Relaxed structures from a DFT study of interstitial H near the interface of amorphous Al2O3 on amorphous SiO2

They can include metastable forms and reference structures, such as a clean host or a free molecule. Learned potentials proposed many of the starting structures, and made any amorphous part.

A periodic cell (Al52HO148Si35, net moment 1 μB), relaxed in r2SCAN:
236
Lattice="11 0 0 0 11 0 0 0 24.3453" pbc="T T T"
Al 5.295 0.99 0.136
Al 2.463 2.921 0.132
O 2.759 6.388 0.094
Al 2.374 8.348 0.057
Si 7.148 7.396 0.237
O 4.189 8.639 0.319
O 1.035 1.926 0.365
Si 8.885 5.106 0.395
O 4.023 2.159 0.508
Al 5.957 4.782 0.566
O 2.382 10.201 0.567
Al 0.907 0.181 0.754
Al 10.495 2.769 0.845
O 9.391 1.514 1.149
O 7.621 4.334 1.105
O 6.077 6.516 1.138
O 8.102 8.292 1.242
Al 9.841 7.729 1.267
O 9.564 5.998 1.61
Al 3.862 9.919 1.636
O 5.105 0.167 1.724
O 2.605 3.762 1.737
O 1.841 7.951 1.696
Al 2.346 6.247 1.913
O 5.406 4.098 2.066
Al 4.123 2.958 2.192
O 10.892 3.519 2.386
O 0.621 10.831 2.488
Al 8.482 1.254 2.562
O 10.501 8.515 2.616
Al 7.374 9.089 2.82
O 7.464 10.828 2.764
Al 5.409 6.766 2.887
O 5.742 8.474 2.852
Al 1.247 9.151 2.894
Al 7.095 4.097 3.003
Al 10.29 5.119 2.999
O 1.147 5.518 2.967
O 7.06 2.261 3.086
O 3.665 6.402 3.138
Al 1.482 3.668 3.2
O 3.043 9.83 3.183
Al 5.894 0.856 3.254
O 4.392 1.979 3.625
O 8.73 4.364 3.674
Al 0.309 0.845 3.909
O 9.592 1.345 3.945
O 1.639 1.978 3.869
O 6.345 5.615 3.908
O 8.337 8.37 4.078
O 10.112 6.26 4.312
Al 10.162 7.987 4.348
O 2.758 4.048 4.407
O 0.95 8.525 4.529
Al 3.834 10.263 4.694
O 5.521 10.81 4.667
Al 3.003 5.742 4.76
Al 3.139 2.323 4.99
Al 9.091 5.181 5.344
Al 9.391 2.363 5.39
O 10.856 3.318 5.39
O 0.227 10.882 5.446
O 2.968 0.524 5.596
O 3.528 8.785 5.629
O 4.379 5.684 5.804
Al 6.187 5.931 5.75
Al 7.848 8.207 5.799
O 8.35 3.632 6.05
O 7.965 6.378 6.008
Al 1.844 8.304 5.987
O 1.963 6.558 6.11
O 6.065 7.724 6.136
O 7.944 10.032 6.103
Al 6.471 0.021 6.22
O 9.8 8.333 6.18
Al 9.665 10.421 6.431
Al 1.57 0.139 6.589
O 6.517 1.66 6.608
O 9.475 1.229 6.722
O 3.499 2.952 6.686
O 10.267 5.469 6.717
Al 4.697 8.502 6.907
Al 10.96 3.918 7.014
O 6.078 4.589 7.025
Al 7.086 3.157 7.151
Al 4.315 4.537 7.261
O 5.569 9.982 7.258
O 1.652 9.503 7.359
Al 9.788 6.898 7.613
O 1.24 1.445 7.705
O 1.523 4.223 7.688
Al 1.823 5.937 7.828
O 10.085 10.475 8.179
Al 10.478 1.304 8.326
Al 2.491 2.792 8.253
O 3.526 5.871 8.329
O 10.106 3.101 8.368
O 0.44 6.951 8.449
O 8.731 8.107 8.516
O 3.968 8.751 8.545
O 8.695 5.683 8.752
O 7.338 3.281 8.959
O 4.221 3.612 8.983
Al 2.393 9.38 9.017
Al 5.672 9.609 9.003
Al 8.897 9.703 9.219
Al 8.96 4.034 9.342
O 7.287 10.392 9.322
Al 7.707 6.983 9.398
O 6.192 7.916 9.631
O 5.018 0.123 9.721
Al 5.806 3.64 9.831
O 1.897 2.714 9.948
O 2.39 10.847 9.988
Al 3.694 5.325 10.122
O 10.796 1.028 10.179
O 1.738 5.441 10.177
Al 0.661 6.866 10.222
O 1.869 8.201 10.311
O 5.594 5.279 10.401
Al 6.633 0.647 10.511
Al 1.541 1.226 10.82
O 9.484 9.859 10.831
O 8.256 1.224 10.935
O 9.752 4.134 10.898
O 5.883 2.409 11.118
O 7.76 6.731 11.135
O 3.98 6.855 11.128
Al 3.989 10.819 11.113
Si 9.613 0.406 11.201
Al 5.835 6.962 11.221
O 10.308 7.237 11.175
Al 1.488 3.946 11.274
Si 2.909 7.973 11.619
O 3.29 4.137 11.699
O 3.665 9.313 11.89
O 5.784 10.912 11.946
O 3.057 0.968 12.088
Si 9.04 7.064 12.131
O 0.911 2.349 12.209
O 7.563 3.985 12.259
Si 9.148 4.281 12.395
Si 6.403 2.963 12.609
O 0.87 4.939 12.607
O 10.144 0.605 12.719
O 1.979 7.369 12.777
O 6.005 7.76 12.79
O 9.24 5.748 13.049
O 8.584 8.255 13.122
Si 10.746 1.989 13.317
Si 3.671 4.016 13.292
O 9.705 3.19 13.423
O 5.278 3.864 13.352
Si 6.074 0.241 13.501
O 6.83 1.691 13.522
Si 1.61 5.978 13.556
Si 3.223 1.094 13.716
Si 7.09 8.416 13.773
O 3.087 2.678 14.029
O 3.029 5.297 14.063
O 6.886 10.014 14.124
O 4.637 0.486 14.203
O 2.122 0.2 14.486
O 0.637 6.432 14.751
O 0.108 1.707 14.865
O 7.087 7.716 15.239
Si 1.046 0.637 15.61
Si 10.944 6.541 16.178
O 0.27 10.373 16.22
O 9.765 5.451 16.425
O 10.305 8.007 16.459
O 1.804 1.358 16.822
Si 6.868 7.843 16.817
O 5.372 7.307 17.16
O 1.11 6.31 17.267
Si 10.673 9.335 17.297
O 7.086 9.413 17.293
O 8.147 1.18 17.603
O 7.761 6.727 17.585
O 1.597 3.769 17.718
Si 8.803 5.509 17.732
O 8.144 4.01 17.911
O 3.174 8.295 17.938
Si 1.8 2.241 18.145
O 9.432 9.975 18.091
Si 7.947 10.583 18.073
Si 1.835 5.271 18.235
O 3.41 5.669 18.21
Si 4.215 7.084 18.219
O 0.687 8.939 18.497
Si 7.978 2.524 18.568
O 3.23 2.062 18.893
O 9.716 6.001 18.991
Si 2.198 9.013 18.985
O 0.682 1.698 19.218
O 6.491 2.281 19.204
O 2.6 10.541 19.169
O 7.246 10.759 19.538
O 1.156 5.361 19.719
O 9.022 2.482 19.833
O 4.755 7.219 19.768
Si 3.286 0.799 19.904
Si 6.297 0.947 20.128
O 4.788 0.403 20.192
Si 10.674 5.75 20.263
O 2.415 8.218 20.417
Si 0.729 1.312 20.809
Si 3.772 7.48 21.012
O 9.854 4.684 21.13
O 2.32 1.145 21.185
Si 9.542 3.13 21.239
O 10.941 10.969 21.241
O 10.905 6.933 21.333
O 6.586 1.325 21.638
O 10.967 2.461 21.645
O 3.343 6.183 21.85
H 1.855 8.615 21.905
O 4.358 8.578 22.031
O 9.719 8.989 22.221
O 8.435 2.937 22.395
Si 10.819 7.886 22.603
Si 10.047 10.545 22.556
O 8.682 0.355 22.726
Si 7.644 1.585 22.814
O 1.438 8.452 22.793
O 2.448 4.064 23.209
Si 3.38 5.364 23.258
Si 5.081 9.127 23.353
O 5.107 10.701 23.356
O 6.505 8.364 23.493
O 4.907 4.941 23.584
O 8.082 6.255 23.852
O 10.862 10.517 23.924
O 10.636 7.423 24.11
O 6.797 1.777 24.162
O 9.993 4.127 24.192

A periodic cell (Al52HO148Si35, net moment 1 μB), relaxed in r2SCAN:
236
Lattice="11 0 0 0 11 0 0 0 24.3453" pbc="T T T"
O 2.789 6.358 0.1
Al 2.433 8.347 0.092
Al 5.292 0.967 0.174
Al 2.499 2.939 0.151
Si 7.188 7.384 0.208
O 4.262 8.557 0.294
O 1.095 1.92 0.407
Si 8.931 5.097 0.4
O 4.04 2.162 0.559
Al 6 4.768 0.56
O 2.506 10.141 0.633
Al 1.06 0.157 0.774
Al 10.536 2.754 0.857
O 9.387 1.543 1.147
O 7.661 4.329 1.109
O 6.123 6.512 1.125
O 8.117 8.293 1.229
Al 9.865 7.732 1.274
O 9.597 5.997 1.617
O 2.631 3.827 1.744
O 1.859 7.902 1.707
O 5.145 0.15 1.758
Al 4.096 9.719 1.76
Al 2.363 6.188 1.908
O 5.438 4.114 2.072
Al 4.14 2.99 2.221
O 10.922 3.531 2.389
O 0.693 10.825 2.496
Al 8.502 1.27 2.567
O 10.515 8.54 2.617
O 5.657 8.553 2.695
Al 5.416 6.78 2.846
Al 7.362 9.112 2.777
O 7.489 10.841 2.777
Al 1.303 9.136 2.892
Al 7.122 4.111 3.003
Al 10.312 5.125 3.018
O 1.173 5.521 3.03
O 7.082 2.275 3.105
O 3.689 6.401 3.125
Al 1.497 3.672 3.228
O 3.097 9.772 3.216
Al 5.912 0.874 3.271
O 4.42 1.995 3.641
O 8.752 4.366 3.686
Al 0.343 0.836 3.905
O 9.63 1.357 3.936
O 1.666 1.983 3.876
O 6.373 5.668 3.889
O 8.29 8.368 4.048
O 10.1 6.287 4.307
Al 10.164 8.013 4.335
O 2.8 4.047 4.406
O 0.961 8.529 4.53
Al 3.843 10.268 4.725
O 5.534 10.807 4.673
Al 3.006 5.752 4.752
Al 3.165 2.329 5.003
Al 9.094 5.207 5.349
Al 9.419 2.39 5.371
O 10.884 3.349 5.377
O 0.247 10.889 5.449
O 2.983 0.536 5.612
Al 6.191 5.955 5.738
O 3.532 8.795 5.663
O 4.386 5.7 5.796
Al 7.849 8.229 5.784
O 7.968 6.401 6.018
Al 1.846 8.311 5.995
O 8.374 3.649 6.055
O 1.969 6.564 6.11
O 6.064 7.751 6.107
O 7.954 10.055 6.091
Al 6.481 0.035 6.227
O 9.795 8.362 6.156
Al 9.675 10.444 6.422
Al 1.581 0.148 6.6
O 6.525 1.676 6.606
O 9.498 1.254 6.706
O 3.514 2.965 6.695
O 10.278 5.492 6.711
Al 4.708 8.507 6.927
Al 10.972 3.941 7.008
O 6.09 4.605 7.01
Al 7.1 3.173 7.145
Al 4.328 4.556 7.257
O 5.585 9.991 7.267
O 1.655 9.513 7.371
Al 9.793 6.913 7.614
O 1.252 1.461 7.708
O 1.534 4.239 7.688
Al 1.836 5.952 7.831
O 10.087 10.5 8.172
Al 10.488 1.325 8.321
Al 2.502 2.81 8.256
O 3.541 5.893 8.325
O 10.118 3.122 8.363
O 0.449 6.968 8.448
O 8.744 8.128 8.514
O 3.981 8.771 8.562
O 8.709 5.703 8.752
O 7.349 3.302 8.955
O 4.233 3.636 8.986
Al 2.402 9.395 9.027
Al 5.682 9.629 9.013
Al 8.907 9.723 9.217
Al 8.972 4.052 9.34
O 7.297 10.411 9.327
Al 7.721 7.003 9.399
O 6.205 7.934 9.633
O 5.028 0.145 9.727
Al 5.82 3.659 9.832
O 1.912 2.731 9.95
O 2.399 10.864 9.994
Al 3.708 5.342 10.121
O 10.807 1.049 10.176
O 1.752 5.457 10.172
Al 0.672 6.88 10.221
O 1.878 8.215 10.319
O 5.608 5.298 10.402
Al 6.644 0.667 10.516
Al 1.551 1.244 10.822
O 9.499 9.879 10.827
O 8.268 1.243 10.938
O 9.76 4.151 10.898
O 5.897 2.428 11.12
O 7.772 6.748 11.136
O 3.991 6.871 11.131
Al 4 10.836 11.118
Si 9.626 0.425 11.2
Al 5.848 6.978 11.223
O 10.32 7.254 11.175
Al 1.504 3.964 11.276
Si 2.92 7.988 11.626
O 3.303 4.154 11.702
O 3.677 9.328 11.893
O 5.795 10.928 11.95
O 3.068 0.983 12.094
Si 9.053 7.08 12.131
O 0.924 2.368 12.21
O 7.574 4.003 12.264
Si 9.16 4.298 12.396
Si 6.416 2.98 12.613
O 0.882 4.961 12.605
O 10.16 0.622 12.717
O 1.993 7.387 12.788
O 6.018 7.777 12.791
O 9.254 5.765 13.05
O 8.597 8.274 13.12
Si 10.76 2.006 13.319
Si 3.682 4.032 13.295
O 9.719 3.207 13.424
O 5.29 3.879 13.356
Si 6.087 0.257 13.506
O 6.843 1.706 13.525
Si 1.621 5.993 13.562
Si 3.235 1.11 13.723
Si 7.104 8.431 13.774
O 3.098 2.694 14.033
O 3.039 5.311 14.068
O 6.898 10.028 14.127
O 4.65 0.503 14.208
O 2.137 0.216 14.496
O 0.647 6.437 14.761
O 0.122 1.723 14.866
O 7.105 7.724 15.236
Si 1.055 0.65 15.616
Si 10.954 6.549 16.188
O 0.276 10.384 16.216
O 9.776 5.459 16.44
O 10.318 8.017 16.468
O 1.804 1.365 16.837
Si 6.881 7.851 16.815
O 5.381 7.319 17.149
O 1.117 6.321 17.28
Si 10.688 9.348 17.301
O 7.103 9.422 17.285
O 8.161 1.193 17.624
O 7.767 6.735 17.589
O 1.619 3.78 17.727
Si 8.812 5.52 17.747
O 8.156 4.02 17.936
O 3.194 8.319 17.942
O 9.446 9.985 18.095
Si 7.959 10.59 18.075
Si 1.817 2.252 18.157
Si 1.844 5.283 18.248
O 3.417 5.688 18.216
Si 4.228 7.1 18.215
O 0.708 8.962 18.499
Si 7.997 2.534 18.596
O 3.251 2.065 18.896
O 9.722 6.019 19.006
Si 2.217 9.025 18.998
O 0.701 1.722 19.239
O 6.517 2.285 19.246
O 2.621 10.549 19.21
O 7.248 10.748 19.535
O 1.159 5.365 19.73
O 4.78 7.226 19.759
Si 3.306 0.818 19.927
O 9.045 2.495 19.857
O 4.806 0.43 20.232
Si 6.325 0.94 20.154
Si 10.679 5.765 20.278
O 2.432 8.207 20.418
Si 0.752 1.347 20.832
Si 3.8 7.483 21.006
O 9.85 4.705 21.149
O 2.343 1.185 21.204
O 10.97 0.003 21.27
Si 9.551 3.149 21.266
O 10.92 6.952 21.343
O 6.657 1.266 21.664
O 10.986 2.494 21.667
O 3.388 6.188 21.856
H 1.899 8.615 21.94
O 4.394 8.596 22.004
O 9.775 9.021 22.263
O 8.442 2.944 22.42
Si 10.859 7.896 22.622
Si 10.115 10.573 22.607
O 8.752 0.378 22.822
O 1.485 8.435 22.823
Si 7.676 1.579 22.86
O 2.497 4.049 23.2
Si 3.421 5.356 23.257
Si 5.124 9.108 23.336
O 5.146 10.679 23.385
O 6.553 8.343 23.451
O 4.949 4.931 23.581
O 8.127 6.237 23.846
O 10.976 10.536 23.947
O 10.656 7.417 24.12
O 6.785 1.78 24.18
O 10.045 4.12 24.201

A periodic cell (Al52HO148Si35, charge -1), relaxed in r2SCAN:
236
Lattice="11 0 0 0 11 0 0 0 24.3453" pbc="T T T"
Al 2.263 8.09 0.031
Al 5.319 0.975 0.182
Al 2.529 2.917 0.221
O 2.901 6.183 0.228
Si 7.251 7.44 0.181
O 4.155 8.604 0.305
Si 9.034 5.171 0.36
O 1.107 1.948 0.474
O 4.056 2.129 0.63
Al 6.103 4.77 0.556
O 2.269 10.123 0.599
Al 0.875 0.186 0.72
Al 10.572 2.814 0.851
Al 10.066 7.878 1.048
O 7.784 4.402 1.117
O 6.226 6.512 1.121
O 9.432 1.61 1.193
O 8.246 8.327 1.171
O 9.834 6.116 1.469
Al 3.801 9.903 1.524
O 5.123 0.104 1.751
O 2.703 3.814 1.821
O 2.057 7.859 1.821
Al 2.522 6.158 1.982
O 5.547 4.097 2.068
Al 4.225 2.999 2.233
O 0.011 3.626 2.367
O 10.61 8.531 2.537
O 0.635 10.853 2.49
Al 8.536 1.276 2.578
Al 7.509 9.089 2.744
O 7.529 10.839 2.739
Al 1.35 9.162 2.815
Al 5.552 6.732 2.862
O 5.926 8.412 2.908
Al 7.217 4.104 2.988
Al 10.426 5.233 2.952
O 7.126 2.268 3.13
Al 5.948 0.827 3.229
O 1.322 5.542 3.154
O 3.84 6.332 3.187
O 3.104 9.875 3.152
Al 1.556 3.673 3.271
O 4.469 1.988 3.647
O 8.853 4.434 3.621
Al 0.363 0.842 3.905
O 1.693 1.977 3.909
O 6.452 5.588 3.933
O 9.65 1.363 3.961
O 8.463 8.453 4.056
O 10.183 6.329 4.289
Al 10.251 8.053 4.277
O 2.851 4.02 4.478
O 1.011 8.597 4.496
Al 3.89 10.274 4.654
O 5.578 10.816 4.669
Al 3.043 5.738 4.752
Al 3.218 2.308 5.013
Al 9.16 5.225 5.293
Al 9.457 2.385 5.393
O 10.919 3.337 5.398
O 0.27 10.908 5.464
O 3.033 0.515 5.608
O 3.58 8.802 5.606
Al 6.242 5.952 5.745
O 4.418 5.726 5.829
Al 7.916 8.242 5.752
O 8.386 3.662 5.994
O 8.036 6.418 5.99
Al 1.89 8.333 5.951
O 2.006 6.595 6.121
O 6.13 7.748 6.132
O 7.993 10.058 6.103
Al 6.516 0.038 6.215
O 9.866 8.374 6.174
Al 9.716 10.433 6.434
Al 1.622 0.15 6.588
O 6.569 1.676 6.612
O 9.514 1.254 6.73
O 3.568 2.942 6.718
O 10.31 5.498 6.699
Al 4.748 8.525 6.88
Al 0.009 3.955 7.008
O 6.125 4.612 7.019
Al 7.139 3.183 7.126
Al 4.357 4.565 7.268
O 1.699 9.51 7.348
O 5.614 10.001 7.258
Al 9.815 6.939 7.58
O 1.287 1.459 7.702
O 1.575 4.249 7.676
Al 1.854 5.968 7.838
O 10.126 10.499 8.184
Al 10.521 1.33 8.32
Al 2.535 2.814 8.252
O 3.554 5.893 8.345
O 10.147 3.136 8.355
O 0.457 6.971 8.458
O 8.767 8.139 8.517
O 4.001 8.754 8.517
O 8.714 5.718 8.738
O 7.379 3.308 8.943
O 4.266 3.645 8.992
Al 2.43 9.379 9.015
Al 5.703 9.62 8.998
Al 8.931 9.732 9.22
Al 8.992 4.071 9.319
O 7.316 10.411 9.327
Al 7.752 7.021 9.416
O 6.221 7.934 9.633
O 5.038 0.118 9.726
Al 5.853 3.667 9.831
O 1.936 2.736 9.938
O 2.413 10.857 9.97
Al 3.722 5.337 10.133
O 10.82 1.055 10.17
O 1.744 5.462 10.177
Al 0.661 6.886 10.241
O 1.889 8.209 10.315
O 5.63 5.305 10.405
Al 6.653 0.654 10.525
Al 1.572 1.249 10.81
O 9.516 9.88 10.835
O 8.279 1.232 10.949
O 9.765 4.18 10.877
O 5.904 2.414 11.101
O 3.997 6.869 11.135
Al 4.007 10.826 11.121
Si 9.646 0.427 11.207
O 7.783 6.776 11.152
Al 5.858 6.982 11.238
O 10.319 7.272 11.219
Al 1.51 3.976 11.279
Si 2.917 7.975 11.64
O 3.312 4.163 11.692
O 3.673 9.32 11.891
O 5.79 10.923 11.951
O 3.054 0.972 12.079
O 0.928 2.393 12.174
O 7.561 3.998 12.216
Si 9.046 7.091 12.18
Si 9.144 4.3 12.369
Si 6.413 2.97 12.601
O 0.889 4.962 12.62
O 10.205 0.626 12.712
O 1.983 7.377 12.798
O 6.002 7.756 12.816
O 9.244 5.748 13.054
O 8.556 8.227 13.22
Si 10.776 2.035 13.297
O 5.292 3.876 13.339
Si 3.685 4.035 13.292
O 9.683 3.186 13.371
Si 6.07 0.247 13.515
O 6.829 1.698 13.516
Si 1.612 5.988 13.605
Si 3.206 1.103 13.717
Si 7.046 8.401 13.861
O 3.094 2.692 14.005
O 3.05 5.312 14.063
O 6.874 10.021 14.137
O 4.623 0.495 14.193
O 2.087 0.221 14.464
O 0.168 1.834 14.834
O 0.655 6.4 14.822
O 6.92 7.747 15.336
Si 1.004 0.682 15.591
O 0.064 10.489 16.087
Si 10.928 6.548 16.253
O 10.341 8.049 16.447
O 9.701 5.505 16.477
O 1.793 1.338 16.813
Si 6.741 7.852 16.949
Si 10.585 9.441 17.235
O 1.019 6.243 17.382
O 5.326 7.213 17.389
O 6.925 9.448 17.365
O 7.776 6.818 17.647
O 8.037 1.229 17.659
O 1.394 3.69 17.832
Si 8.762 5.554 17.814
O 3.005 8.102 17.79
O 8.057 4.062 17.934
O 9.294 9.992 18.025
Si 7.813 10.625 18.121
Si 1.632 2.146 18.193
O 3.323 5.53 18.27
Si 1.742 5.187 18.353
Si 4.066 7.001 18.379
O 0.681 9.239 18.377
Si 7.88 2.587 18.62
Si 2.187 8.978 18.858
O 3 2.014 19.043
O 2.927 10.405 18.952
O 0.469 1.411 19.086
O 9.662 5.971 19.099
O 6.388 2.351 19.247
O 7.092 10.828 19.578
O 1.077 5.3 19.834
Si 3.166 0.656 19.921
O 8.93 2.569 19.875
O 4.385 7.269 19.922
Si 6.188 1.043 20.21
O 2.153 8.214 20.268
O 4.665 0.6 20.433
Si 10.624 5.777 20.403
Si 0.459 1.097 20.705
O 1.998 0.669 21.074
O 10.301 0.079 21.191
Si 9.589 3.112 21.268
O 9.794 4.692 21.274
Si 3.331 7.586 21.267
O 0.078 2.488 21.44
O 10.875 6.975 21.418
O 6.614 1.464 21.679
H 0.708 9.451 21.79
O 3.493 6.059 21.895
O 4.38 8.659 21.956
Si 0.289 8.203 22.414
O 8.67 2.699 22.534
O 2.083 7.905 22.629
O 9.64 8.82 22.598
Si 9.795 10.424 22.634
Si 7.637 1.511 22.907
O 8.35 0.075 22.994
O 2.554 3.955 23.237
Si 3.486 5.265 23.275
Si 5.025 9.108 23.322
O 5.1 10.694 23.428
O 6.479 8.368 23.511
O 5.013 4.808 23.628
O 8.229 6.31 23.826
O 10.789 10.784 23.839
O 6.766 1.862 24.229
O 10.116 4.16 24.173
O 0.315 7.904 24.153

A periodic cell (Al52HO148Si35, charge +1), relaxed in r2SCAN:
236
Lattice="11 0 0 0 11 0 0 0 24.3453" pbc="T T T"
Al 5.446 0.951 0.127
Al 2.557 2.763 0.116
O 0.98 1.985 0.22
O 2.895 5.861 0.247
Si 7.04 7.411 0.265
O 3.901 8.851 0.279
Si 8.8 5.133 0.37
O 4.202 2.148 0.47
Al 5.921 4.802 0.595
Al 10.517 2.834 0.814
O 2.33 10.684 0.761
Al 0.606 0.4 1.02
O 7.579 4.332 1.125
O 5.974 6.524 1.169
Al 9.83 7.727 1.186
O 8.065 8.27 1.235
O 9.784 1.316 1.315
O 1.773 8.102 1.516
O 9.533 5.996 1.565
Al 3.783 10.089 1.636
O 5.187 0.157 1.73
O 2.599 3.462 1.742
Al 2.35 6.416 1.811
O 5.388 4.091 2.095
Al 4.181 2.875 2.181
O 10.88 3.534 2.373
Al 8.588 1.196 2.607
O 10.495 8.456 2.585
O 0.557 10.813 2.693
O 1.176 5.532 2.79
Al 7.413 9.051 2.834
O 7.542 10.793 2.767
Al 10.305 5.151 2.942
Al 5.378 6.776 2.918
O 5.795 8.451 2.922
Al 1.23 9.151 2.903
O 7.13 2.233 3.004
Al 7.105 4.096 2.991
Al 1.515 3.677 3.136
O 3.615 6.506 3.142
O 3.057 9.812 3.199
Al 5.964 0.826 3.261
O 4.438 1.942 3.641
O 8.735 4.398 3.651
O 1.639 1.997 3.899
O 6.329 5.604 3.907
Al 0.311 0.882 4.074
O 9.574 1.321 4.054
O 8.377 8.338 4.091
O 10.195 6.218 4.314
Al 10.18 7.949 4.336
O 2.756 4.078 4.37
O 0.958 8.506 4.523
Al 3.018 5.763 4.74
Al 3.865 10.252 4.7
O 5.563 10.781 4.665
Al 3.139 2.33 4.978
Al 9.119 5.152 5.326
Al 9.371 2.296 5.516
O 10.871 3.174 5.482
O 2.98 0.508 5.598
O 3.553 8.772 5.635
O 0.24 10.864 5.552
Al 6.203 5.918 5.745
O 4.388 5.693 5.789
Al 7.877 8.177 5.808
O 8.351 3.621 6.046
O 7.989 6.349 5.984
Al 1.862 8.302 5.982
O 1.976 6.557 6.101
O 7.976 9.994 6.12
O 6.095 7.703 6.167
O 9.832 8.293 6.189
Al 6.51 10.994 6.221
O 6.564 1.649 6.54
Al 9.692 10.36 6.509
Al 1.616 0.12 6.642
O 3.502 2.953 6.662
O 10.29 5.426 6.707
O 9.441 1.161 6.835
Al 4.722 8.493 6.917
O 6.076 4.574 7.006
Al 7.082 3.146 7.146
Al 10.977 3.88 7.053
Al 4.314 4.533 7.244
O 5.592 9.977 7.261
O 1.692 9.473 7.372
Al 9.812 6.862 7.609
O 1.273 1.424 7.746
O 1.544 4.207 7.696
Al 1.832 5.92 7.819
O 10.148 10.413 8.243
Al 2.517 2.785 8.268
O 3.535 5.858 8.317
Al 10.506 1.265 8.383
O 10.12 3.068 8.399
O 0.457 6.93 8.441
O 8.767 8.08 8.526
O 3.994 8.738 8.547
O 8.702 5.647 8.73
O 7.332 3.256 8.949
O 4.226 3.581 8.959
Al 2.424 9.367 9.035
Al 5.708 9.594 9.005
Al 8.938 9.661 9.276
O 7.326 10.36 9.343
Al 8.96 4.005 9.35
Al 7.733 6.954 9.387
O 6.213 7.882 9.584
O 5.056 0.111 9.714
Al 5.801 3.614 9.83
O 1.914 2.713 9.959
O 2.424 10.852 9.974
Al 3.691 5.316 10.12
O 10.824 1.004 10.22
O 1.746 5.433 10.175
Al 0.669 6.855 10.221
O 1.873 8.194 10.307
O 5.591 5.26 10.374
Al 6.665 0.629 10.523
Al 1.572 1.225 10.835
O 8.283 1.214 10.949
O 9.758 4.13 10.899
O 9.501 9.847 10.893
O 5.895 2.391 11.119
O 7.763 6.702 11.12
O 3.984 6.851 11.097
Al 4.018 10.821 11.107
Si 9.636 0.397 11.249
Al 5.837 6.943 11.177
O 10.301 7.227 11.155
Al 1.499 3.947 11.286
Si 2.923 7.967 11.612
O 3.305 4.139 11.698
O 3.676 9.311 11.864
O 5.794 10.905 11.947
O 3.071 0.962 12.083
Si 9.039 7.051 12.122
O 0.931 2.361 12.215
O 7.569 3.973 12.247
Si 9.151 4.278 12.395
Si 6.415 2.949 12.612
O 0.883 4.951 12.616
O 5.983 7.784 12.71
O 10.171 0.62 12.762
O 2 7.369 12.774
O 9.248 5.744 13.046
O 8.562 8.234 13.113
Si 10.773 2.018 13.332
Si 3.687 4.016 13.293
O 9.708 3.196 13.428
O 5.292 3.856 13.35
Si 6.081 0.226 13.506
O 6.84 1.675 13.524
Si 1.629 5.986 13.568
Si 3.235 1.092 13.713
Si 7.054 8.391 13.733
O 3.103 2.675 14.027
O 3.047 5.296 14.065
O 6.879 9.985 14.117
O 4.643 0.477 14.203
O 2.124 0.203 14.476
O 0.675 6.463 14.77
O 0.174 1.792 14.88
O 6.961 7.614 15.154
Si 1.049 0.652 15.594
O 0.183 10.427 16.145
Si 10.971 6.553 16.195
O 9.78 5.462 16.382
O 10.383 8.026 16.54
Si 6.833 7.805 16.737
O 1.829 1.284 16.856
O 7.166 9.388 17.062
O 5.357 7.375 17.24
O 1.111 6.278 17.297
Si 10.703 9.411 17.302
O 7.731 6.687 17.489
O 8.112 1.177 17.558
O 1.814 3.751 17.741
Si 8.797 5.504 17.676
O 8.153 3.992 17.892
Si 7.918 10.546 17.928
Si 1.952 2.213 18.129
O 3.286 8.546 18.058
O 9.424 10.002 18.087
Si 1.863 5.279 18.279
O 3.385 5.818 18.291
Si 4.217 7.225 18.337
Si 8.061 2.502 18.549
O 0.795 9.249 18.486
O 3.414 1.949 18.814
O 9.701 6.043 18.92
Si 2.236 9.1 19.147
O 0.895 1.698 19.292
O 7.032 10.605 19.29
O 6.709 2.239 19.443
O 9.241 2.462 19.696
O 1.071 5.23 19.71
O 2.691 10.555 19.753
O 4.719 7.26 19.892
Si 3.48 0.906 20.025
Si 6.492 0.814 20.204
Si 10.614 5.769 20.218
O 2.29 8.022 20.352
O 4.926 0.688 20.57
Si 0.834 1.518 20.89
Si 9.515 3.185 21.134
O 9.684 4.753 21.059
Si 3.632 7.457 21.095
O 2.521 1.7 21.282
O 10.88 6.931 21.27
O 0.455 0.128 21.569
O 7.188 0.641 21.623
O 10.988 2.65 21.611
H 2.76 2.555 21.809
O 3.348 6.105 21.928
O 4.245 8.625 22.019
O 9.979 9.126 22.123
O 8.352 2.865 22.199
Si 10.973 7.883 22.549
Si 10.431 10.536 22.711
Si 7.923 1.424 22.808
O 1.498 8.342 22.862
O 9.285 0.594 23.044
O 2.714 3.723 23.004
Si 3.492 5.173 23.25
O 5.048 10.755 23.317
Si 4.904 9.177 23.353
O 5.056 4.803 23.487
O 6.315 8.401 23.606
O 7.909 6.233 23.863
O 10.399 7.355 23.959
O 7.018 1.584 24.12
O 9.833 4.072 24.149
O 0.135 10.208 24.154
Al 1.983 9.062 24.343
